Relaxed structures: Fm-3m ZrC(100) on I4/mcm Nb5Ge3(110)

10 cells of ZrC(100) on 3 of Nb5Ge3(110), with [021] along [1-13]; the film is strained by +3.3% and −3.4% in the plane and +0.2% along its normal. The learned potential PET-MAD placed the film on the substrate, for up to three pairs of terminations. DFT then relaxed up to 6 Å on each side of the interface, with the rest of the substrate held and the rest of the film rigid, and the same atoms of each slab alone.

The interface (50 C, 36 Ge, 60 Nb and 50 Zr atoms), relaxed in r2SCAN+rVV10:
196
Lattice="7.6845 7.1854 0 -7.6845 7.1854 0 0 0 38.4" pbc="T T F"
Ge -6.401 7.188 6.815
Ge -3.843 7.186 6.82
Ge -1.278 7.188 6.815
Ge 1.28 7.186 6.82
Ge 3.845 7.188 6.815
Ge 6.403 7.186 6.82
Ge 0.002 3.591 7.938
Nb -2.556 5.07 7.872
Nb 2.567 5.07 7.872
Nb -5.119 9.303 7.872
Nb 0.004 9.303 7.872
Nb 5.127 9.303 7.872
Ge -2.56 10.777 7.938
Ge 2.563 10.777 7.938
Nb 0.006 12.255 7.872
Nb 0.001 1.068 8.972
Nb -5.119 6.114 8.971
Nb 0.004 6.114 8.971
Nb 5.127 6.114 8.971
Nb -2.56 8.253 8.972
Nb 2.563 8.253 8.972
Nb -1.274 3.592 10.364
Nb 1.269 3.594 10.363
Ge -2.563 5.97 10.383
Ge 2.56 5.97 10.383
Ge -5.126 8.403 10.381
Ge -0.004 8.403 10.381
Ge 5.119 8.403 10.381
Nb -3.835 10.778 10.364
Nb -1.292 10.779 10.363
Nb 1.288 10.778 10.364
Nb 3.831 10.779 10.363
Ge -0.002 13.155 10.383
Nb -0.002 1.051 11.838
Nb -5.124 6.137 11.838
Nb -0.001 6.137 11.838
Nb 5.122 6.137 11.838
Nb -2.564 8.236 11.838
Nb 2.559 8.236 11.838
Ge 0 3.593 12.754
Ge -2.562 10.778 12.754
Ge 2.561 10.778 12.754
Nb -2.562 5.044 12.919
Nb 2.561 5.044 12.919
Nb -5.123 9.327 12.919
Nb 0 9.327 12.919
Nb 5.123 9.327 12.919
Nb 0 12.229 12.919
Ge -6.404 7.185 13.97
Ge -3.842 7.185 13.97
Ge -1.281 7.185 13.97
Ge 1.281 7.185 13.97
Ge 3.842 7.185 13.97
Ge 6.404 7.185 13.97
Nb 0.006 2.135 15.019
Nb 0.028 5.043 15.013
Nb 5.134 5.042 15.01
Nb -5.133 5.054 15.014
Nb -2.584 9.333 15.003
Nb 2.531 9.324 15.021
Ge -2.561 3.593 15.11
Ge 0.011 10.758 15.236
Ge 2.533 3.619 15.252
Nb -2.523 6.132 16.063
Nb -5.158 8.233 16.104
Nb 5.084 8.245 16.067
Nb 0.027 13.328 16.102
Nb 2.612 6.173 16.178
Nb -0.058 8.214 16.172
Nb -1.236 3.567 17.407
Nb 3.802 10.807 17.401
Ge 5.205 5.956 17.5
Ge -2.66 8.424 17.488
Ge -0.049 1.155 17.567
Nb 3.847 3.598 17.625
Ge 0.145 5.919 17.57
Ge -5.054 6.032 17.557
Ge 2.384 8.464 17.608
Nb -1.294 10.782 17.618
Nb 1.247 10.918 17.689
Nb 1.306 3.474 17.75
Nb -2.263 6.209 18.821
Nb 4.792 8.152 18.86
Nb -5.259 8.155 19.142
Nb 0.143 13.389 19.152
Nb 2.45 6.238 19.278
Nb 0.13 8.077 19.338
Ge -2.54 3.59 19.624
Nb -2.338 9.068 20.042
Nb 0.004 4.78 20.069
Nb 4.91 5.299 20.063
Nb -4.344 5.545 20.148
Nb 2.575 9.8 20.057
Nb -0.795 1.582 20.154
Ge 2.884 3.449 20.187
Ge -0.281 10.877 20.17
C -6.385 7.154 20.844
C 1.049 6.879 20.91
Zr 3.883 7.865 22.147
C -0.213 4.343 22.206
C -3.491 5.697 22.191
C 4.535 5.72 22.2
Zr -1.226 6.459 22.168
Zr -4.169 7.909 22.248
C -1.946 8.594 22.179
C 6.059 8.607 22.202
C 2.755 9.907 22.184
Zr 0.659 2.255 22.326
C 2.824 2.957 22.284
Zr -2.533 3.577 22.302
Zr 2.163 5.122 22.293
Zr 6.771 6.4 22.256
Zr 0.4 9.203 22.297
C -0.238 11.349 22.293
Zr 1.93 12.059 22.335
Zr -2.549 10.751 22.464
C -2.547 3.564 24.545
C -1.035 6.451 24.52
C 3.63 7.864 24.506
C 0.554 2.141 24.571
Zr 2.824 2.861 24.625
Zr -0.25 4.327 24.573
C 2.064 5.05 24.562
Zr -3.377 5.708 24.58
Zr 4.386 5.757 24.609
C 6.728 6.441 24.558
C -4.136 7.87 24.552
Zr -1.803 8.553 24.611
Zr 5.963 8.599 24.585
C 0.526 9.261 24.562
Zr 2.83 9.975 24.572
C -2.549 10.749 24.624
Zr -0.239 11.449 24.629
C 2.037 12.167 24.577
Zr -6.391 7.154 24.735
Zr 1.29 7.153 24.714
Zr 0.525 2.125 26.945
C 2.83 2.843 26.945
Zr -2.549 3.562 26.945
C -0.244 4.28 26.945
Zr 2.062 4.999 26.945
C -3.318 5.717 26.945
C 4.367 5.717 26.945
Zr -1.012 6.436 26.945
Zr 6.672 6.436 26.945
C -6.391 7.154 26.945
C 1.293 7.154 26.945
Zr -4.086 7.873 26.945
Zr 3.599 7.873 26.945
C -1.781 8.592 26.945
C 5.904 8.592 26.945
Zr 0.525 9.31 26.945
C 2.83 10.029 26.945
Zr -2.549 10.747 26.945
C -0.244 11.466 26.945
Zr 2.062 12.184 26.945
C 0.519 2.125 29.305
Zr 2.829 2.845 29.267
C -2.554 3.562 29.305
Zr -0.244 4.282 29.267
C 2.056 4.999 29.305
Zr -3.318 5.719 29.267
Zr 4.366 5.719 29.267
C -1.017 6.436 29.305
C 6.667 6.436 29.305
Zr -6.392 7.156 29.267
Zr 1.293 7.156 29.267
C -4.091 7.873 29.305
C 3.593 7.873 29.305
Zr -1.781 8.593 29.267
Zr 5.903 8.593 29.267
C 0.519 9.31 29.305
Zr 2.829 10.03 29.267
C -2.554 10.747 29.305
Zr -0.244 11.467 29.267
C 2.056 12.184 29.305
Zr 0.519 2.124 31.562
C 2.829 2.844 31.636
Zr -2.554 3.562 31.562
C -0.245 4.281 31.636
Zr 2.056 4.999 31.562
C -3.318 5.718 31.636
C 4.366 5.718 31.636
Zr -1.017 6.436 31.562
Zr 6.667 6.436 31.562
C -6.392 7.155 31.636
C 1.292 7.155 31.636
Zr -4.091 7.873 31.562
Zr 3.593 7.873 31.562
C -1.782 8.592 31.636
C 5.903 8.592 31.636
Zr 0.519 9.31 31.562
C 2.829 10.029 31.636
Zr -2.554 10.747 31.562
C -0.245 11.467 31.636
Zr 2.056 12.184 31.562

The strained slab of Fm-3m ZrC(100) alone (50 C and 50 Zr atoms), relaxed in r2SCAN+rVV10:
100
Lattice="7.6845 7.1854 0 -7.6845 7.1854 0 0 0 22.4" pbc="T T F"
C 2.82 2.855 6.517
C -0.254 4.292 6.517
C -3.328 5.729 6.517
C 4.357 5.729 6.517
C -6.401 7.166 6.517
C 1.283 7.166 6.517
C -1.791 8.603 6.517
C 5.894 8.603 6.517
C 2.82 10.04 6.517
C -0.254 11.477 6.517
Zr 0.512 2.135 6.572
Zr -2.562 3.572 6.572
Zr 2.048 5.01 6.572
Zr -1.025 6.447 6.572
Zr 6.659 6.447 6.572
Zr -4.099 7.884 6.572
Zr 3.585 7.884 6.572
Zr 0.512 9.321 6.572
Zr -2.562 10.758 6.572
Zr 2.049 12.195 6.572
C 0.513 2.136 8.825
C -2.561 3.573 8.825
C 2.05 5.01 8.825
C -1.024 6.447 8.825
C 6.661 6.447 8.825
C -4.098 7.884 8.825
C 3.587 7.884 8.825
C 0.513 9.321 8.825
C -2.561 10.758 8.825
C 2.05 12.195 8.825
Zr 2.819 2.854 8.863
Zr -0.255 4.291 8.863
Zr -3.329 5.729 8.863
Zr 4.356 5.729 8.863
Zr -6.403 7.166 8.863
Zr 1.282 7.166 8.863
Zr -1.792 8.603 8.863
Zr 5.892 8.603 8.863
Zr 2.819 10.04 8.863
Zr -0.255 11.477 8.863
Zr 0.513 2.136 11.201
C 2.819 2.854 11.201
Zr -2.56 3.573 11.201
C -0.255 4.292 11.201
Zr 2.05 5.01 11.201
C -3.329 5.729 11.201
C 4.356 5.729 11.201
Zr -1.023 6.447 11.201
Zr 6.661 6.447 11.201
C -6.403 7.166 11.201
C 1.282 7.166 11.201
Zr -4.097 7.884 11.201
Zr 3.587 7.884 11.201
C -1.792 8.603 11.201
C 5.892 8.603 11.201
Zr 0.513 9.321 11.201
C 2.819 10.04 11.201
Zr -2.56 10.758 11.201
C -0.255 11.477 11.201
Zr 2.05 12.196 11.201
Zr 2.818 2.856 13.523
Zr -0.256 4.293 13.523
Zr -3.329 5.73 13.523
Zr 4.355 5.73 13.523
Zr -6.403 7.167 13.523
Zr 1.281 7.167 13.523
Zr -1.793 8.604 13.523
Zr 5.892 8.604 13.523
Zr 2.818 10.042 13.523
Zr -0.256 11.479 13.523
C 0.508 2.136 13.562
C -2.566 3.573 13.562
C 2.045 5.01 13.562
C -1.029 6.447 13.562
C 6.656 6.447 13.562
C -4.103 7.884 13.562
C 3.582 7.884 13.562
C 0.508 9.322 13.562
C -2.566 10.759 13.562
C 2.045 12.196 13.562
Zr 0.508 2.136 15.818
Zr -2.566 3.573 15.818
Zr 2.045 5.01 15.818
Zr -1.029 6.447 15.818
Zr 6.656 6.447 15.818
Zr -4.103 7.884 15.818
Zr 3.582 7.884 15.818
Zr 0.508 9.321 15.818
Zr -2.566 10.758 15.818
Zr 2.045 12.195 15.818
C 2.818 2.855 15.892
C -0.256 4.292 15.892
C -3.33 5.73 15.892
C 4.355 5.73 15.892
C -6.403 7.167 15.892
C 1.281 7.167 15.892
C -1.793 8.604 15.892
C 5.892 8.604 15.892
C 2.818 10.041 15.892
C -0.256 11.478 15.892

The interface (50 C, 36 Ge, 60 Nb and 50 Zr atoms), relaxed in r2SCAN+rVV10:
196
Lattice="7.6845 7.1854 0 -7.6845 7.1854 0 0 0 38.4" pbc="T T F"
Ge -3.844 7.185 6.695
Ge 1.279 7.185 6.695
Ge 6.402 7.185 6.695
Nb -2.534 5.06 7.648
Nb 2.589 5.061 7.648
Nb -5.144 9.311 7.644
Nb -0.021 9.311 7.644
Nb 5.102 9.311 7.644
Nb 0.028 12.246 7.648
Ge 0.008 3.591 7.668
Ge -2.553 10.777 7.668
Ge 2.57 10.777 7.668
Nb 0.08 1.058 8.723
Nb -5.192 6.125 8.723
Nb -0.069 6.125 8.723
Nb 5.054 6.125 8.723
Nb -2.481 8.244 8.723
Nb 2.642 8.244 8.723
Nb -1.272 3.6 10.092
Nb 1.274 3.586 10.096
Nb 3.851 3.6 10.092
Ge -2.595 5.967 10.136
Ge 2.528 5.967 10.136
Ge -5.089 8.404 10.135
Ge 0.034 8.404 10.135
Ge 5.157 8.404 10.135
Nb -1.288 10.771 10.096
Nb 1.29 10.786 10.092
Nb 3.835 10.771 10.096
Ge -0.033 13.152 10.136
Nb 0.005 1.054 11.572
Nb -5.131 6.134 11.572
Nb -0.008 6.134 11.572
Nb 5.115 6.134 11.572
Nb -2.556 8.239 11.572
Nb 2.567 8.239 11.572
Ge 0 3.593 12.496
Ge -2.562 10.778 12.496
Ge 2.561 10.778 12.496
Nb -2.562 5.044 12.661
Nb 2.561 5.044 12.661
Nb -5.123 9.327 12.661
Nb 0 9.327 12.661
Nb 5.123 9.327 12.661
Nb 0 12.229 12.661
Ge -6.404 7.185 13.712
Ge -3.842 7.185 13.712
Ge -1.281 7.185 13.712
Ge 1.281 7.185 13.712
Ge 3.842 7.185 13.712
Ge 6.404 7.185 13.712
Nb 0 2.142 14.764
Nb -5.123 5.044 14.764
Nb 0 5.044 14.764
Nb 5.123 5.044 14.764
Nb -2.562 9.327 14.764
Nb 2.562 9.327 14.764
Ge -2.561 3.593 14.928
Ge 2.561 3.593 14.928
Ge 0 10.778 14.928
Nb 2.584 6.158 15.848
Nb -5.114 8.246 15.766
Nb -2.555 6.16 15.859
Nb -0.011 8.2 15.872
Nb 5.094 8.21 15.884
Nb 0.012 13.351 15.9
Nb 1.255 3.62 17.218
Ge -5.106 5.921 17.25
Nb -3.829 10.761 17.247
Ge 2.521 8.438 17.314
Nb 3.841 10.751 17.277
Ge -0.131 1.256 17.378
Nb -1.308 3.679 17.36
Ge 5.22 5.906 17.365
Ge 0.061 5.994 17.394
Ge -2.551 8.407 17.369
Nb -1.223 10.711 17.434
Nb 1.268 10.775 17.355
Nb -5.227 8.287 18.37
Nb 2.8 6.19 18.639
Nb -2.616 6.05 18.678
Nb 5.041 8.263 18.731
Nb 0.063 8.299 18.764
Nb -0.012 13.151 18.752
Ge 2.473 3.677 19.54
Ge -2.68 3.586 19.735
Nb -5.056 5.003 19.754
Nb 0.041 2.424 19.981
Nb 5.037 4.746 19.982
Nb -3.467 8.962 20.04
Nb 2.717 9.168 19.971
Nb 0.782 5.673 20.146
Ge 0.258 10.676 20.099
Ge -6.104 7.23 20.471
Ge -1.435 7.301 20.642
Ge 6.305 7.254 20.642
C -0.002 3.016 22.191
C 4.712 4.595 22.185
C 1.481 5.908 22.203
C 3.044 8.851 22.159
Zr 2.396 3.774 22.329
C -6.051 6.016 22.26
Zr 3.824 6.692 22.306
C -4.374 8.892 22.262
Zr -2.339 2.352 22.374
C -3.066 4.538 22.434
Zr -3.762 6.689 22.438
Zr 0.767 8.108 22.398
C 0.066 10.291 22.368
Zr -0.645 12.432 22.439
Zr -0.847 5.178 22.479
Zr -2.159 9.59 22.475
Zr 2.348 11.001 22.489
C -1.474 7.383 22.582
C 6.183 7.401 22.557
Zr 0.716 0.983 22.656
C 3.847 6.678 24.635
C -2.302 2.371 24.702
C 2.351 3.81 24.651
Zr 4.646 4.541 24.716
C -0.727 5.227 24.718
Zr 1.576 5.952 24.708
C -3.814 6.692 24.711
C 0.826 8.113 24.68
Zr 3.095 8.823 24.748
Zr -4.534 8.861 24.729
C -2.253 9.581 24.719
C 2.341 10.994 24.721
C -0.722 12.428 24.711
C 0.819 0.948 24.793
Zr 0.031 3.11 24.773
Zr -3.051 4.509 24.766
Zr -6.08 5.982 24.792
Zr -1.484 7.401 24.764
Zr 6.133 7.398 24.753
Zr 0.058 10.294 24.758
Zr 0.807 0.937 27.083
Zr -2.266 2.374 27.083
C 0.039 3.093 27.083
Zr 2.344 3.812 27.083
C -3.035 4.53 27.083
C 4.65 4.53 27.083
Zr -0.729 5.249 27.083
C -6.109 5.967 27.083
C 1.576 5.967 27.083
Zr -3.803 6.686 27.083
Zr 3.881 6.686 27.083
C -1.498 7.404 27.083
C 6.187 7.404 27.083
Zr 0.808 8.123 27.083
C -4.572 8.841 27.083
C 3.113 8.841 27.083
Zr -2.266 9.56 27.083
C 0.039 10.278 27.083
Zr 2.344 10.997 27.083
Zr -0.729 12.434 27.083
C 0.802 0.938 29.444
C -2.272 2.375 29.444
Zr 0.038 3.095 29.405
C 2.339 3.812 29.444
Zr -3.035 4.532 29.405
Zr 4.649 4.532 29.405
C -0.735 5.249 29.444
Zr -6.109 5.969 29.405
Zr 1.575 5.969 29.405
C -3.808 6.686 29.444
C 3.876 6.686 29.444
Zr -1.498 7.406 29.405
Zr 6.186 7.406 29.405
C 0.802 8.123 29.444
Zr -4.572 8.843 29.405
Zr 3.112 8.843 29.405
C -2.272 9.56 29.444
Zr 0.039 10.28 29.405
C 2.339 10.997 29.444
C -0.735 12.434 29.444
Zr 0.802 0.937 31.7
Zr -2.272 2.374 31.7
Zr 2.339 3.811 31.7
Zr -0.735 5.248 31.7
Zr -3.808 6.686 31.7
Zr 3.876 6.686 31.7
Zr 0.802 8.123 31.7
Zr -2.272 9.56 31.7
Zr 2.339 10.997 31.7
Zr -0.735 12.434 31.7
C 0.038 3.094 31.774
C -3.036 4.531 31.774
C 4.649 4.531 31.774
C -6.109 5.968 31.774
C 1.575 5.968 31.774
C -1.499 7.405 31.774
C 6.186 7.405 31.774
C -4.572 8.842 31.774
C 3.112 8.842 31.774
C 0.038 10.279 31.774

The interface (50 C, 36 Ge, 60 Nb and 50 Zr atoms), relaxed in r2SCAN+rVV10:
196
Lattice="7.6845 7.1854 0 -7.6845 7.1854 0 0 0 38.4" pbc="T T F"
Ge 0.007 3.59 6.92
Ge -2.554 10.775 6.92
Ge 2.569 10.775 6.92
Nb -2.559 4.957 7.008
Nb 2.564 4.957 7.008
Nb -5.117 9.4 6.996
Nb 0.006 9.4 6.996
Nb 5.128 9.4 6.996
Nb 0.003 12.143 7.008
Nb 0.003 1.072 8.002
Nb -5.115 6.115 7.997
Nb 0.008 6.115 7.997
Nb 5.131 6.115 7.997
Nb -2.558 8.258 8.002
Nb 2.565 8.258 8.002
Nb -1.278 3.592 9.373
Nb 1.277 3.592 9.376
Ge -2.564 5.972 9.42
Ge 2.559 5.972 9.42
Ge -5.125 8.4 9.419
Ge -0.002 8.4 9.419
Ge 5.121 8.4 9.419
Nb -3.84 10.777 9.373
Nb -1.285 10.777 9.376
Nb 1.283 10.777 9.373
Nb 3.838 10.777 9.376
Ge -0.003 13.157 9.42
Nb -0.002 1.053 10.837
Nb -5.124 6.134 10.837
Nb -0.001 6.134 10.837
Nb 5.122 6.134 10.837
Nb -2.563 8.239 10.837
Nb 2.559 8.239 10.837
Ge 0 3.593 11.774
Ge -2.562 10.778 11.774
Ge 2.561 10.778 11.774
Nb -2.562 5.044 11.939
Nb 2.561 5.044 11.939
Nb -5.123 9.327 11.939
Nb 0 9.327 11.939
Nb 5.123 9.327 11.939
Nb 0 12.229 11.939
Ge -6.404 7.185 12.991
Ge -3.842 7.185 12.991
Ge -1.281 7.185 12.991
Ge 1.281 7.185 12.991
Ge 3.842 7.185 12.991
Ge 6.404 7.185 12.991
Nb 0 2.142 14.042
Nb -5.123 5.044 14.042
Nb 0 5.044 14.042
Nb 5.123 5.044 14.042
Nb -2.562 9.327 14.042
Nb 2.562 9.327 14.042
Ge -2.561 3.593 14.206
Ge 2.561 3.593 14.206
Ge 0 10.778 14.206
Nb 2.572 6.12 15.108
Nb -5.135 8.212 15.142
Nb -0.01 8.251 15.108
Nb 0.012 13.344 15.142
Nb -2.588 6.139 15.157
Nb 5.15 8.231 15.157
Ge -0.006 5.976 16.511
Ge 2.567 8.394 16.511
Nb -3.832 3.599 16.638
Nb -1.291 3.586 16.638
Nb 1.29 3.6 16.576
Nb 3.838 3.602 16.58
Ge 5.136 5.984 16.616
Ge -2.574 8.386 16.616
Nb -1.277 10.768 16.58
Nb 1.271 10.771 16.576
Ge -0.001 1.252 16.668
Ge -5.122 5.933 16.668
Nb 2.678 6.103 17.89
Nb -5.038 8.338 17.916
Nb -0.116 8.267 17.89
Nb -0.085 13.218 17.915
Nb -2.648 6.116 18.17
Nb 5.21 8.254 18.17
Nb 0.005 4.998 18.928
Nb 2.558 9.372 18.928
Ge 2.514 3.644 19.036
Ge 0.047 10.726 19.036
Ge -2.561 3.592 19.162
Nb 5.051 4.958 19.157
Nb -2.49 9.412 19.158
Nb 0.096 2.259 19.589
Nb -5.219 4.925 19.59
Ge -6.404 7.185 19.642
Ge 1.281 7.186 19.686
Ge 6.502 6.897 20.216
Ge -1.204 7.037 20.196
Ge 3.766 7.331 20.196
Ge -3.94 7.47 20.216
C -2.561 10.775 21.678
C 0.458 2.194 21.943
C 2.103 12.172 21.942
Zr 2.79 2.927 22.03
Zr -0.229 11.439 22.029
C -2.562 3.59 22.247
Zr -0.277 4.321 22.183
C 2.068 5.03 22.247
C -1.051 6.51 22.169
C 6.68 6.478 22.155
Zr -6.404 7.183 22.244
C -4.119 7.888 22.156
C 3.612 7.855 22.169
C 0.493 9.336 22.247
Zr 2.838 10.045 22.183
Zr -3.301 5.683 22.258
Zr 4.33 5.684 22.275
Zr 1.281 7.183 22.335
Zr -1.769 8.682 22.275
Zr 5.862 8.683 22.258
C 2.82 2.865 24.431
C -0.259 11.501 24.431
Zr 0.517 2.161 24.504
Zr -2.562 3.59 24.542
C -0.25 4.31 24.466
Zr 2.041 4.997 24.523
C -3.338 5.746 24.486
C 4.377 5.732 24.502
Zr 6.663 6.449 24.492
Zr -1.031 6.472 24.545
C -6.404 7.183 24.473
C 1.28 7.183 24.534
Zr -4.102 7.916 24.493
Zr 3.592 7.894 24.544
C -1.816 8.634 24.502
C 5.899 8.62 24.486
Zr 0.521 9.369 24.522
C 2.811 10.056 24.465
Zr 2.044 12.205 24.505
Zr -2.562 10.776 24.581
C 0.512 2.153 26.858
Zr 2.817 2.872 26.858
C -2.562 3.59 26.858
Zr -0.256 4.309 26.858
C 2.049 5.027 26.858
Zr -3.33 5.746 26.858
Zr 4.354 5.746 26.858
C -1.025 6.464 26.858
C 6.66 6.464 26.858
Zr -6.404 7.183 26.858
Zr 1.28 7.183 26.858
C -4.099 7.901 26.858
C 3.586 7.902 26.858
Zr -1.793 8.62 26.858
Zr 5.891 8.62 26.858
C 0.512 9.338 26.858
Zr 2.817 10.057 26.858
C -2.562 10.776 26.858
Zr -0.256 11.494 26.858
C 2.049 12.213 26.858
Zr 0.512 2.155 29.181
C 2.812 2.872 29.219
Zr -2.562 3.592 29.181
C -0.262 4.309 29.219
Zr 2.049 5.029 29.181
C -3.335 5.746 29.219
C 4.349 5.746 29.219
Zr -1.025 6.466 29.181
Zr 6.659 6.466 29.181
C -6.409 7.183 29.219
C 1.275 7.183 29.219
Zr -4.099 7.903 29.181
Zr 3.585 7.903 29.181
C -1.799 8.62 29.219
C 5.886 8.62 29.219
Zr 0.512 9.34 29.181
C 2.812 10.057 29.219
Zr -2.562 10.777 29.181
C -0.262 11.494 29.219
Zr 2.048 12.214 29.181
C 0.511 2.154 31.549
Zr 2.812 2.871 31.475
C -2.562 3.591 31.549
Zr -0.262 4.309 31.475
C 2.048 5.028 31.549
Zr -3.335 5.746 31.475
Zr 4.349 5.746 31.475
C -1.026 6.465 31.549
C 6.659 6.465 31.549
Zr -6.409 7.183 31.475
Zr 1.275 7.183 31.475
C -4.099 7.902 31.549
C 3.585 7.902 31.549
Zr -1.798 8.62 31.475
Zr 5.886 8.62 31.475
C 0.511 9.339 31.549
Zr 2.812 10.057 31.475
C -2.563 10.777 31.549
Zr -0.262 11.494 31.475
C 2.048 12.214 31.549
